Relaxed structures from a DFT study of the Si vacancy at the C core of the basal 30° Shockley partial in SiC (P63mc)

They can include metastable forms and reference structures, such as a clean host or a free molecule. Learned potentials proposed many of the starting structures, and made any amorphous part.

The defect in the dipole's cell (C448Si447, charge +2, net moment 2 μB), relaxed in r2SCAN:
895
Lattice="19.1785 -20.1684 -0.681 18.2296 20.1684 0.7312 0 0 12.3107" pbc="T T T"
Si 20.804 -2.2 0.136
C 15.333 -0.334 0.071
Si 11.608 0.267 0.104
C 17.279 -17.958 0.189
Si 20.851 -17.334 0.196
C 20.889 -5.352 0.244
Si 19.096 -4.729 0.23
C 19.036 -2.833 0.159
C 24.425 -2.799 0.19
Si 15.47 -2.218 0.186
Si 26.203 -2.142 0.205
C 15.557 -15.436 0.283
C 20.897 -15.444 0.25
Si 19.122 -14.81 0.259
C 19.145 -12.914 0.291
C 24.503 -12.923 0.316
Si 15.589 -12.29 0.324
Si 20.929 -12.29 0.292
C 15.592 -10.403 0.324
C 20.932 -10.397 0.303
Si 17.369 -9.773 0.302
Si 22.713 -9.761 0.325
C 17.356 -7.878 0.285
C 22.702 -7.858 0.319
Si 15.578 -7.262 0.299
Si 20.914 -7.244 0.285
C 15.55 -5.375 0.271
Si 13.776 -4.755 0.312
Si 24.468 -4.697 0.281
C 13.721 -2.861 0.269
C 13.808 -12.907 0.364
C 10.259 -10.398 0.428
C 26.287 -10.396 0.386
Si 12.042 -9.789 0.375
C 12.037 -7.907 0.357
Si 10.256 -7.333 0.417
Si 26.283 -7.211 0.394
C 10.252 -5.472 0.427
C 26.277 -5.297 0.361
Si 28.071 -9.763 0.452
C 28.066 -7.85 0.477
Si 8.511 -4.831 0.499
Si 29.898 -4.698 0.541
C 8.737 -2.877 0.537
C 10.226 -2.706 0.467
C 31.676 -5.346 0.595
C 29.941 -2.798 0.597
C 3.257 -2.841 0.669
Si 5.042 -2.216 0.655
Si 31.759 -2.192 0.685
Si 8.817 0.271 0.718
C 5.13 -0.326 0.751
C 31.882 -0.296 0.829
Si 3.362 0.313 0.777
Si 35.432 0.321 0.834
Si 30.148 0.346 0.901
C 3.447 2.201 0.876
C 8.863 2.149 1.014
C 30.204 2.242 1.021
Si 7.062 2.797 0.95
Si 33.749 2.845 0.958
C 7.095 4.693 1.002
Si 5.308 5.343 0.969
Si 7.111 7.869 1.044
Si 28.483 2.972 1.143
Si 10.694 5.311 1.126
Si 32.024 5.373 1.068
C 10.689 7.221 1.126
C 28.49 4.824 1.164
Si 26.709 5.419 1.244
C 26.708 7.294 1.234
Si 12.472 7.859 1.206
Si 28.489 7.897 1.174
C 12.466 9.759 1.216
Si 24.927 10.394 1.229
C 24.935 12.278 1.224
Si 12.475 12.926 1.248
C 24.994 2.252 1.323
C 12.488 4.683 1.256
C 23.179 4.751 1.326
Si 16.071 5.349 1.325
Si 21.399 5.373 1.345
C 16.05 7.246 1.282
C 21.383 7.264 1.311
Si 17.826 7.877 1.305
Si 23.152 7.896 1.287
C 17.82 9.766 1.293
C 23.151 9.776 1.268
Si 14.25 10.393 1.262
Si 19.598 10.4 1.294
C 14.256 12.295 1.282
C 19.609 12.294 1.301
Si 17.832 12.917 1.309
Si 23.163 12.908 1.271
C 17.862 14.807 1.34
C 23.19 14.794 1.302
Si 16.09 15.44 1.338
Si 21.425 15.434 1.339
C 14.313 2.183 1.42
C 19.693 2.214 1.431
Si 12.503 2.785 1.351
Si 17.903 2.836 1.426
Si 23.215 2.866 1.378
C 17.859 4.724 1.358
C 16.144 17.336 1.398
Si 17.938 17.965 1.417
C 23.336 -0.298 1.536
Si 19.787 0.32 1.535
Si 25.065 0.354 1.451
C 18.016 19.86 1.495
C 18.032 -0.323 1.567
Si 14.394 0.292 1.583
C 19.944 -17.96 1.72
Si 18.178 -17.329 1.737
C 16.371 -2.846 1.725
C 21.72 -2.821 1.697
Si 18.132 -2.21 1.684
Si 23.491 -2.184 1.694
C 12.578 -0.37 1.674
C 18.222 -15.441 1.792
Si 16.454 -14.806 1.822
Si 21.799 -14.814 1.799
C 21.822 -12.915 1.83
Si 18.256 -12.29 1.834
C 18.26 -10.401 1.84
Si 20.039 -9.767 1.839
C 14.694 -7.886 1.848
C 20.026 -7.87 1.826
Si 18.243 -7.253 1.817
C 18.215 -5.364 1.78
C 23.576 -5.332 1.822
Si 16.431 -4.739 1.791
Si 21.774 -4.718 1.777
C 10.971 -2.855 1.768
C 27.204 -2.718 1.82
Si 12.777 -2.243 1.758
C 16.474 -12.914 1.854
Si 12.928 -12.282 1.915
Si 23.608 -12.29 1.853
C 12.93 -10.405 1.908
C 23.609 -10.392 1.871
Si 14.705 -9.778 1.868
Si 25.393 -9.756 1.916
C 25.385 -7.843 1.922
Si 12.916 -7.285 1.884
Si 23.594 -7.229 1.863
C 12.893 -5.392 1.864
Si 11.114 -4.829 1.934
Si 27.19 -4.656 1.905
Si 9.364 -9.79 1.978
C 9.364 -7.914 1.965
Si 7.595 -7.286 2.021
Si 28.966 -7.222 2.033
C 7.612 -5.395 2.042
C 28.976 -5.314 2.049
Si 5.851 -4.749 2.105
Si 7.728 -2.251 2.134
Si 29.052 -2.163 2.137
Si 32.588 -4.722 2.157
C 5.933 -2.855 2.154
C 32.64 -2.823 2.223
Si 2.371 -2.206 2.216
C 7.857 -0.36 2.231
Si 34.443 -2.201 2.264
C 2.446 -0.312 2.292
Si 0.685 0.319 2.314
Si 6.048 0.294 2.292
C 29.275 -0.292 2.444
C 34.531 -0.306 2.362
Si 32.775 0.329 2.393
Si 27.635 0.548 2.357
Si 4.356 2.823 2.436
C 6.141 2.178 2.454
C 32.852 2.218 2.492
C 4.401 4.715 2.491
Si 9.787 2.752 2.637
Si 31.103 2.863 2.559
C 9.793 4.662 2.635
C 31.129 4.748 2.613
Si 8.002 5.321 2.565
C 8.008 7.23 2.587
C 27.619 2.366 2.708
Si 29.375 5.415 2.694
C 29.378 7.29 2.705
Si 9.793 7.858 2.655
C 9.788 9.763 2.681
Si 11.571 10.397 2.746
Si 25.849 2.92 2.829
C 25.826 4.789 2.802
Si 13.391 5.332 2.796
Si 24.05 5.396 2.848
C 13.374 7.234 2.759
C 24.042 7.279 2.824
Si 15.153 7.868 2.81
Si 20.492 7.885 2.848
Si 25.816 7.898 2.78
C 15.145 9.762 2.807
C 20.488 9.771 2.831
C 25.815 9.771 2.761
Si 16.927 10.396 2.83
Si 22.263 10.402 2.811
C 11.571 12.306 2.772
C 16.936 12.294 2.843
C 22.274 12.292 2.812
Si 15.157 12.917 2.831
Si 20.5 12.916 2.84
C 11.6 2.136 2.898
C 22.351 2.229 2.937
Si 15.225 2.823 2.945
C 15.185 4.712 2.864
C 20.523 4.735 2.895
Si 18.74 5.361 2.89
C 18.72 7.255 2.85
C 15.185 14.811 2.861
C 20.529 14.804 2.871
Si 18.76 15.438 2.888
C 18.815 17.332 2.945
C 26.056 -0.247 3.011
C 17.023 2.204 2.974
Si 20.567 2.847 2.955
C 15.371 -0.337 3.111
C 20.691 -0.311 3.096
Si 17.125 0.309 3.08
Si 22.439 0.336 3.054
C 19.036 -2.833 3.237
Si 15.456 -2.223 3.241
Si 20.803 -2.2 3.215
C 17.28 -17.958 3.267
Si 20.846 -17.332 3.273
C 20.894 -15.442 3.328
Si 19.12 -14.809 3.337
C 15.552 -5.376 3.344
C 20.888 -5.351 3.323
Si 19.096 -4.728 3.308
C 13.687 -2.873 3.302
C 24.442 -2.786 3.266
Si 26.231 -2.124 3.286
Si 11.77 0.253 3.292
C 15.558 -15.436 3.361
C 13.809 -12.908 3.442
C 19.144 -12.913 3.368
C 24.501 -12.919 3.394
Si 15.59 -12.291 3.401
Si 20.928 -12.288 3.37
C 15.594 -10.407 3.4
C 20.932 -10.396 3.381
Si 17.37 -9.773 3.38
Si 22.713 -9.761 3.403
C 12.034 -7.902 3.434
C 17.359 -7.879 3.361
C 22.702 -7.859 3.397
Si 15.581 -7.264 3.377
Si 20.914 -7.243 3.363
C 26.28 -5.296 3.436
Si 13.773 -4.765 3.383
Si 24.474 -4.691 3.358
C 10.258 -10.398 3.508
C 26.288 -10.397 3.464
Si 12.039 -9.785 3.453
Si 28.071 -9.763 3.529
Si 10.255 -7.306 3.487
Si 26.283 -7.21 3.47
C 10.249 -5.425 3.491
C 28.066 -7.85 3.554
Si 8.479 -4.799 3.594
Si 29.898 -4.703 3.622
Si 10.202 -2.321 3.572
C 31.677 -5.347 3.673
C 8.473 -2.929 3.667
C 3.247 -2.842 3.735
C 29.941 -2.803 3.686
Si 5.028 -2.217 3.721
Si 31.758 -2.19 3.769
C 5.101 -0.324 3.8
Si 3.344 0.314 3.839
C 31.872 -0.294 3.925
Si 8.599 0.274 3.874
Si 35.436 0.321 3.913
Si 30.126 0.355 3.981
C 3.439 2.203 3.952
Si 7.042 2.812 4.033
Si 33.751 2.846 4.035
Si 5.303 5.349 4.047
C 8.819 2.147 4.098
C 30.213 2.239 4.105
C 7.086 4.702 4.08
Si 32.026 5.373 4.145
Si 7.112 7.867 4.121
C 10.215 -0.515 4.165
Si 28.489 2.931 4.221
C 28.487 4.798 4.248
Si 10.701 5.31 4.202
C 10.691 7.221 4.203
C 12.502 4.693 4.328
Si 26.711 5.413 4.322
C 26.71 7.289 4.313
Si 12.474 7.859 4.283
Si 28.488 7.899 4.253
C 12.467 9.759 4.293
C 23.151 9.776 4.345
Si 14.251 10.393 4.339
Si 24.927 10.396 4.306
C 24.935 12.282 4.299
Si 12.476 12.925 4.325
Si 23.163 12.91 4.346
C 24.997 2.263 4.399
Si 12.537 2.802 4.421
C 17.859 4.724 4.436
C 23.179 4.752 4.404
Si 16.072 5.35 4.403
Si 21.398 5.373 4.422
C 16.051 7.246 4.36
C 21.383 7.264 4.389
Si 17.826 7.877 4.382
Si 23.152 7.896 4.364
C 17.82 9.767 4.371
Si 19.598 10.4 4.372
C 14.257 12.295 4.36
C 19.61 12.294 4.379
Si 17.833 12.917 4.387
C 17.862 14.807 4.418
C 23.188 14.795 4.373
Si 16.09 15.439 4.416
Si 21.422 15.433 4.413
Si 25.109 0.38 4.509
C 14.352 2.193 4.492
C 19.695 2.214 4.509
Si 17.906 2.836 4.503
Si 23.214 2.868 4.453
C 16.145 17.335 4.475
Si 17.938 17.965 4.494
C 18.028 -0.32 4.647
C 23.367 -0.289 4.607
Si 19.784 0.32 4.614
C 18.018 19.86 4.573
C 12.842 -0.369 4.729
Si 14.529 0.3 4.651
C 19.944 -17.96 4.799
Si 18.178 -17.329 4.816
C 16.356 -2.844 4.798
C 21.724 -2.817 4.774
Si 18.123 -2.209 4.758
Si 23.499 -2.178 4.768
C 18.222 -15.44 4.871
Si 16.454 -14.806 4.901
Si 21.794 -14.808 4.877
C 16.474 -12.914 4.932
C 21.819 -12.911 4.908
Si 18.255 -12.29 4.912
Si 23.607 -12.29 4.931
C 18.259 -10.402 4.918
C 23.609 -10.392 4.949
Si 14.71 -9.782 4.945
Si 20.038 -9.767 4.917
C 14.705 -7.898 4.925
C 20.026 -7.87 4.903
Si 18.243 -7.253 4.895
Si 23.594 -7.229 4.939
C 12.926 -5.428 4.943
C 18.213 -5.362 4.858
C 23.577 -5.33 4.896
Si 16.427 -4.739 4.868
Si 21.775 -4.715 4.854
C 27.196 -2.729 4.903
Si 12.862 -2.261 4.87
Si 12.928 -12.28 4.992
C 12.93 -10.403 4.985
Si 25.393 -9.756 4.993
C 9.367 -7.899 5.041
C 25.386 -7.843 4.999
Si 12.932 -7.296 4.962
Si 11.158 -4.847 5.015
Si 27.187 -4.663 4.983
C 11.161 -3.016 4.987
Si 9.367 -9.78 5.055
Si 7.591 -7.284 5.104
Si 28.966 -7.225 5.111
C 7.596 -5.411 5.129
C 28.974 -5.318 5.127
Si 5.835 -4.756 5.188
Si 32.59 -4.723 5.235
Si 7.606 -2.246 5.215
Si 29.026 -2.165 5.211
C 5.855 -2.869 5.251
C 32.645 -2.826 5.3
Si 2.372 -2.207 5.295
Si 34.447 -2.201 5.342
C 7.622 -0.355 5.317
C 2.451 -0.312 5.373
C 34.538 -0.306 5.44
Si 0.688 0.319 5.395
Si 5.937 0.309 5.382
C 29.17 -0.268 5.489
Si 32.786 0.331 5.465
C 6.108 2.193 5.532
Si 4.34 2.837 5.514
C 32.857 2.219 5.571
Si 31.11 2.866 5.635
C 4.393 4.724 5.569
Si 8.005 5.319 5.64
Si 9.804 2.749 5.693
C 9.8 4.66 5.706
C 31.131 4.749 5.691
C 8.01 7.229 5.665
Si 9.794 7.858 5.732
C 27.594 2.357 5.785
Si 29.376 5.417 5.766
C 13.375 7.236 5.838
C 29.379 7.29 5.781
C 9.788 9.762 5.758
C 25.817 9.776 5.837
Si 11.571 10.397 5.823
C 11.571 12.305 5.849
C 10.255 -0.527 5.91
C 11.641 2.157 5.949
Si 25.827 2.93 5.911
C 15.187 4.716 5.946
C 25.823 4.793 5.883
Si 13.394 5.336 5.876
Si 24.046 5.4 5.926
C 18.719 7.255 5.929
C 24.042 7.282 5.901
Si 15.154 7.869 5.888
Si 20.491 7.885 5.925
Si 25.817 7.901 5.856
C 15.146 9.762 5.885
C 20.488 9.772 5.909
Si 16.928 10.396 5.908
Si 22.263 10.403 5.889
C 16.937 12.294 5.921
C 22.275 12.293 5.89
Si 15.158 12.917 5.909
Si 20.501 12.917 5.918
C 15.187 14.81 5.94
C 20.53 14.805 5.949
Si 27.613 0.548 6.002
C 22.351 2.229 6.014
Si 15.234 2.829 6.025
Si 20.565 2.847 6.034
C 20.523 4.735 5.973
Si 18.739 5.361 5.968
Si 18.761 15.438 5.966
C 18.815 17.333 6.023
C 25.985 -0.277 6.099
Si 22.444 0.337 6.126
C 17.03 2.207 6.056
C 15.401 -0.331 6.224
C 20.693 -0.31 6.173
Si 11.88 0.269 6.178
Si 17.141 0.313 6.179
C 17.28 -17.958 6.347
C 19.028 -2.83 6.316
C 24.432 -2.794 6.346
Si 15.48 -2.219 6.342
Si 20.8 -2.199 6.292
Si 20.844 -17.33 6.353
C 15.558 -15.436 6.44
C 20.893 -15.44 6.406
Si 19.12 -14.808 6.415
C 19.143 -12.913 6.447
Si 20.928 -12.288 6.448
C 17.36 -7.88 6.44
Si 20.913 -7.242 6.441
C 15.559 -5.379 6.426
C 20.887 -5.349 6.4
Si 19.092 -4.727 6.386
Si 24.469 -4.697 6.436
C 13.733 -2.871 6.421
Si 26.215 -2.155 6.37
C 13.809 -12.907 6.52
C 24.504 -12.922 6.471
Si 15.59 -12.291 6.48
C 15.594 -10.407 6.481
C 20.931 -10.396 6.459
C 26.288 -10.397 6.541
Si 12.039 -9.781 6.532
Si 17.371 -9.774 6.458
Si 22.713 -9.76 6.481
C 12.035 -7.9 6.513
C 22.702 -7.857 6.474
Si 15.583 -7.265 6.454
Si 26.283 -7.212 6.548
C 26.278 -5.297 6.515
Si 13.782 -4.764 6.464
Si 10.255 -2.331 6.494
C 10.258 -10.394 6.585
Si 28.071 -9.763 6.607
C 28.066 -7.85 6.632
Si 10.257 -7.295 6.572
C 10.252 -5.425 6.572
Si 8.485 -4.79 6.654
Si 29.897 -4.702 6.696
C 8.494 -2.91 6.697
C 31.676 -5.346 6.75
C 3.232 -2.844 6.826
C 29.939 -2.798 6.752
Si 5.004 -2.218 6.813
Si 31.76 -2.195 6.841
Si 8.678 0.248 6.767
C 5.078 -0.324 6.913
Si 3.334 0.317 6.939
C 31.876 -0.297 6.985
Si 35.436 0.321 6.994
Si 30.15 0.357 7.049
C 3.434 2.206 7.033
Si 7.057 2.794 7.098
Si 33.752 2.845 7.115
Si 5.307 5.343 7.122
C 8.856 2.117 7.151
C 30.209 2.243 7.177
C 7.095 4.69 7.154
Si 32.025 5.374 7.224
Si 7.113 7.867 7.197
Si 28.493 2.966 7.301
C 28.487 4.815 7.321
Si 10.7 5.309 7.278
C 10.691 7.221 7.28
Si 28.488 7.901 7.33
C 12.499 4.696 7.407
Si 26.707 5.419 7.401
C 16.05 7.247 7.44
C 26.709 7.294 7.39
Si 12.473 7.859 7.361
Si 23.151 7.896 7.442
C 12.466 9.759 7.372
C 17.82 9.767 7.449
C 23.151 9.776 7.423
Si 14.251 10.393 7.417
Si 19.598 10.401 7.45
Si 24.927 10.396 7.385
C 14.257 12.295 7.437
C 24.933 12.277 7.381
Si 12.475 12.925 7.403
Si 23.163 12.907 7.427
C 24.988 2.257 7.481
Si 12.533 2.806 7.492
Si 23.207 2.869 7.534
C 17.859 4.725 7.516
C 23.178 4.753 7.482
Si 16.071 5.351 7.484
Si 21.397 5.374 7.501
C 21.382 7.265 7.467
Si 17.826 7.878 7.461
C 19.61 12.295 7.457
Si 17.834 12.917 7.465
C 17.864 14.808 7.497
C 23.183 14.791 7.459
Si 16.091 15.44 7.495
Si 21.419 15.432 7.495
Si 25.061 0.369 7.614
C 14.342 2.193 7.569
C 19.693 2.215 7.589
Si 17.904 2.837 7.586
C 16.147 17.336 7.556
Si 17.942 17.965 7.576
C 18.032 -0.32 7.739
C 23.341 -0.297 7.693
Si 14.471 0.302 7.727
Si 19.786 0.321 7.699
C 18.02 19.86 7.656
Si 18.125 -2.208 7.848
C 12.722 -0.355 7.783
C 19.945 -17.96 7.879
Si 18.179 -17.329 7.895
C 18.223 -15.44 7.949
C 18.213 -5.362 7.938
Si 21.773 -4.717 7.933
C 16.359 -2.842 7.898
C 21.719 -2.819 7.853
Si 23.492 -2.184 7.85
Si 16.455 -14.806 7.979
Si 21.798 -14.812 7.954
C 16.474 -12.914 8.011
C 21.821 -12.914 7.985
Si 18.256 -12.29 7.991
Si 23.608 -12.29 8.007
C 18.26 -10.401 7.997
C 23.609 -10.393 8.026
Si 14.706 -9.776 8.023
Si 20.038 -9.767 7.995
C 14.697 -7.887 8.003
C 20.026 -7.869 7.982
Si 12.921 -7.277 8.038
Si 18.243 -7.252 7.973
Si 23.593 -7.229 8.018
C 12.902 -5.395 8.022
C 23.576 -5.331 7.976
Si 16.427 -4.737 7.951
C 27.199 -2.728 7.98
Si 12.827 -2.24 7.954
Si 12.927 -12.279 8.07
C 12.929 -10.401 8.063
Si 9.367 -9.777 8.133
Si 25.393 -9.756 8.07
C 9.368 -7.895 8.122
C 25.385 -7.844 8.076
Si 11.131 -4.784 8.087
Si 27.188 -4.664 8.062
C 11.091 -2.894 8.104
Si 7.593 -7.281 8.178
Si 28.966 -7.223 8.189
C 7.603 -5.406 8.2
C 28.975 -5.314 8.204
Si 5.845 -4.75 8.262
Si 32.588 -4.721 8.313
C 5.886 -2.859 8.322
Si 7.661 -2.252 8.266
Si 29.039 -2.176 8.287
C 32.639 -2.822 8.379
Si 2.375 -2.207 8.384
Si 34.444 -2.201 8.42
C 7.801 -0.362 8.353
Si 6.027 0.297 8.441
C 2.45 -0.313 8.467
C 34.527 -0.305 8.519
Si 0.689 0.319 8.48
C 29.228 -0.286 8.566
Si 32.77 0.331 8.55
Si 27.607 0.547 8.647
C 6.135 2.182 8.606
C 32.852 2.219 8.648
Si 4.354 2.826 8.588
C 4.4 4.717 8.645
Si 31.105 2.865 8.719
Si 8.004 5.319 8.716
C 8.009 7.229 8.742
Si 9.793 2.743 8.766
C 9.794 4.657 8.781
C 31.129 4.748 8.768
Si 9.793 7.858 8.809
C 9.787 9.763 8.835
C 27.605 2.356 8.858
Si 29.374 5.415 8.85
C 13.373 7.235 8.917
C 29.378 7.289 8.859
Si 25.817 7.902 8.935
C 25.818 9.777 8.916
Si 11.571 10.397 8.901
C 11.571 12.306 8.927
C 11.621 2.161 9.022
Si 25.831 2.926 8.991
C 15.182 4.712 9.025
C 25.824 4.791 8.959
Si 13.389 5.333 8.956
Si 18.738 5.362 9.047
Si 24.047 5.399 9.005
C 18.719 7.255 9.007
C 24.043 7.282 8.979
Si 15.153 7.869 8.967
Si 20.491 7.886 9.003
C 15.145 9.762 8.963
C 20.488 9.772 8.987
Si 16.927 10.396 8.985
Si 22.263 10.403 8.968
C 16.937 12.294 8.999
C 22.275 12.293 8.971
Si 15.157 12.918 8.986
Si 20.502 12.917 8.998
C 15.185 14.811 9.017
C 20.531 14.805 9.032
Si 18.762 15.438 9.047
C 17.018 2.204 9.136
C 22.346 2.23 9.093
Si 15.221 2.823 9.106
Si 20.563 2.848 9.113
C 20.521 4.736 9.052
C 18.818 17.332 9.108
C 26.041 -0.254 9.175
Si 22.431 0.337 9.212
C 15.344 -0.332 9.306
C 20.685 -0.311 9.253
Si 11.815 0.287 9.277
Si 17.112 0.31 9.258
C 17.279 -17.957 9.424
Si 20.853 -17.335 9.43
C 19.034 -2.832 9.396
C 24.44 -2.787 9.423
Si 15.448 -2.219 9.433
Si 20.801 -2.199 9.372
C 15.558 -15.436 9.517
C 20.898 -15.444 9.483
Si 19.123 -14.81 9.493
C 19.145 -12.914 9.524
C 24.502 -12.92 9.549
Si 20.929 -12.289 9.526
C 20.932 -10.397 9.537
Si 17.369 -9.772 9.536
C 17.356 -7.877 9.518
Si 15.577 -7.259 9.532
Si 20.913 -7.243 9.519
C 15.545 -5.371 9.506
C 20.887 -5.351 9.478
Si 13.764 -4.752 9.544
Si 19.094 -4.728 9.465
Si 24.472 -4.693 9.514
C 13.672 -2.857 9.527
Si 26.228 -2.138 9.451
C 13.809 -12.907 9.597
Si 15.589 -12.289 9.557
C 15.592 -10.404 9.558
C 26.287 -10.397 9.618
Si 12.038 -9.779 9.608
Si 22.713 -9.761 9.558
C 12.034 -7.893 9.59
C 22.702 -7.859 9.552
Si 10.259 -7.287 9.648
Si 26.283 -7.212 9.626
C 26.278 -5.298 9.593
C 10.259 -10.396 9.66
Si 28.071 -9.763 9.684
C 28.066 -7.85 9.709
C 10.256 -5.396 9.658
Si 8.478 -4.794 9.73
Si 10.211 -2.332 9.716
C 10.242 -0.514 9.651
C 31.674 -5.345 9.828
Si 29.895 -4.699 9.777
C 8.479 -2.925 9.78
C 29.933 -2.793 9.838
C 3.264 -2.84 9.909
Si 5.054 -2.22 9.897
Si 31.752 -2.189 9.923
C 5.15 -0.327 9.986
Si 3.371 0.311 10.011
Si 8.657 0.285 9.971
C 31.849 -0.292 10.072
Si 35.435 0.322 10.07
C 3.45 2.2 10.11
Si 30.101 0.364 10.155
C 8.838 2.151 10.243
Si 7.053 2.81 10.179
Si 33.75 2.846 10.192
C 7.089 4.7 10.233
Si 5.305 5.346 10.2
C 30.203 2.244 10.258
Si 32.026 5.373 10.301
Si 7.111 7.868 10.275
Si 28.477 2.932 10.392
C 28.483 4.799 10.399
Si 10.695 5.312 10.353
C 10.689 7.222 10.357
Si 12.472 7.859 10.439
Si 28.488 7.901 10.406
C 12.466 9.759 10.449
C 12.491 4.69 10.487
Si 26.709 5.416 10.479
C 16.05 7.245 10.518
C 21.383 7.265 10.544
C 26.71 7.292 10.467
Si 17.826 7.877 10.539
Si 23.152 7.897 10.52
C 17.819 9.767 10.527
C 23.152 9.777 10.501
Si 14.25 10.394 10.495
Si 19.598 10.4 10.527
Si 24.927 10.397 10.463
C 14.256 12.296 10.515
C 19.609 12.294 10.535
C 24.936 12.282 10.458
Si 12.474 12.926 10.481
Si 17.833 12.917 10.543
Si 23.165 12.911 10.505
C 23.193 14.797 10.539
C 24.989 2.261 10.554
Si 12.512 2.796 10.576
Si 23.21 2.868 10.61
C 17.857 4.724 10.594
C 23.177 4.753 10.559
Si 16.068 5.348 10.562
Si 21.398 5.374 10.578
C 17.863 14.807 10.575
Si 16.09 15.44 10.572
Si 21.427 15.434 10.575
C 16.145 17.336 10.632
Si 25.089 0.372 10.681
C 14.319 2.186 10.652
C 19.689 2.214 10.667
Si 17.899 2.835 10.664
Si 17.939 17.965 10.654
C 18.017 19.86 10.734
C 18.016 -0.321 10.813
C 23.349 -0.29 10.753
Si 14.423 0.297 10.831
Si 19.777 0.32 10.774
C 21.723 -2.819 10.928
Si 18.126 -2.209 10.92
Si 23.494 -2.177 10.924
C 12.643 -0.358 10.922
C 19.948 -17.961 10.955
Si 18.18 -17.331 10.971
C 18.224 -15.441 11.026
Si 21.8 -14.814 11.032
C 18.211 -5.362 11.015
Si 16.426 -4.737 11.027
Si 21.776 -4.717 11.009
C 16.363 -2.842 10.967
Si 16.454 -14.807 11.056
C 16.474 -12.914 11.088
C 21.822 -12.915 11.063
Si 12.928 -12.28 11.145
Si 18.256 -12.29 11.068
Si 23.608 -12.291 11.086
C 12.929 -10.402 11.138
C 18.259 -10.401 11.073
C 23.61 -10.393 11.104
Si 14.705 -9.776 11.1
Si 20.038 -9.767 11.073
Si 25.393 -9.756 11.148
C 14.694 -7.885 11.081
C 20.025 -7.87 11.059
Si 12.918 -7.281 11.118
Si 18.241 -7.252 11.051
Si 23.594 -7.23 11.094
C 12.895 -5.389 11.107
C 23.576 -5.333 11.052
Si 27.187 -4.662 11.14
C 27.194 -2.731 11.058
Si 12.781 -2.238 11.096
Si 9.366 -9.784 11.206
C 9.368 -7.905 11.193
C 25.386 -7.843 11.155
Si 11.116 -4.828 11.21
Si 7.596 -7.288 11.259
Si 28.966 -7.223 11.267
C 7.611 -5.403 11.285
C 28.974 -5.316 11.283
Si 5.853 -4.752 11.348
Si 32.588 -4.722 11.39
C 5.94 -2.86 11.43
C 10.976 -2.893 11.421
Si 7.726 -2.252 11.361
Si 29.021 -2.151 11.374
C 32.641 -2.824 11.453
Si 2.38 -2.207 11.456
Si 34.443 -2.201 11.495
C 7.817 -0.366 11.507
C 2.464 -0.313 11.534
C 34.53 -0.305 11.59
Si 0.694 0.318 11.552
Si 6.047 0.294 11.554
Si 32.777 0.332 11.62
C 29.155 -0.26 11.656
C 6.142 2.181 11.688
C 32.852 2.22 11.724
Si 4.359 2.824 11.669
C 4.402 4.716 11.724
Si 9.784 2.781 11.85
Si 31.103 2.865 11.794
C 31.129 4.75 11.844
Si 7.999 5.327 11.795
C 8.006 7.234 11.82
C 27.587 2.37 11.935
C 9.788 4.678 11.861
Si 29.375 5.418 11.92
C 29.378 7.291 11.933
Si 9.792 7.858 11.888
C 9.787 9.763 11.913
C 25.819 4.796 12.037
Si 13.385 5.329 12.035
C 13.371 7.232 11.995
Si 15.152 7.868 12.044
Si 25.816 7.9 12.012
C 15.144 9.761 12.04
C 25.817 9.774 11.993
Si 11.57 10.397 11.979
Si 22.263 10.403 12.045
C 11.571 12.306 12.005
C 22.275 12.293 12.047
C 11.585 2.163 12.112
Si 25.831 2.93 12.063
C 15.179 4.709 12.102
C 20.523 4.735 12.129
Si 18.74 5.361 12.123
Si 24.046 5.401 12.082
C 18.72 7.255 12.084
C 24.041 7.283 12.056
Si 20.492 7.885 12.081
C 20.488 9.771 12.065
Si 16.927 10.396 12.063
C 16.936 12.293 12.076
Si 15.157 12.917 12.064
Si 20.501 12.917 12.075
C 15.185 14.811 12.094
C 20.532 14.805 12.107
Si 18.762 15.438 12.123
C 25.944 -0.285 12.217
C 17.012 2.204 12.213
C 22.35 2.229 12.17
Si 15.212 2.819 12.186
Si 20.566 2.847 12.189
C 18.82 17.334 12.181
C 20.692 -0.312 12.325
Si 17.105 0.312 12.334
Si 22.441 0.336 12.279
Si 27.586 0.552 12.294
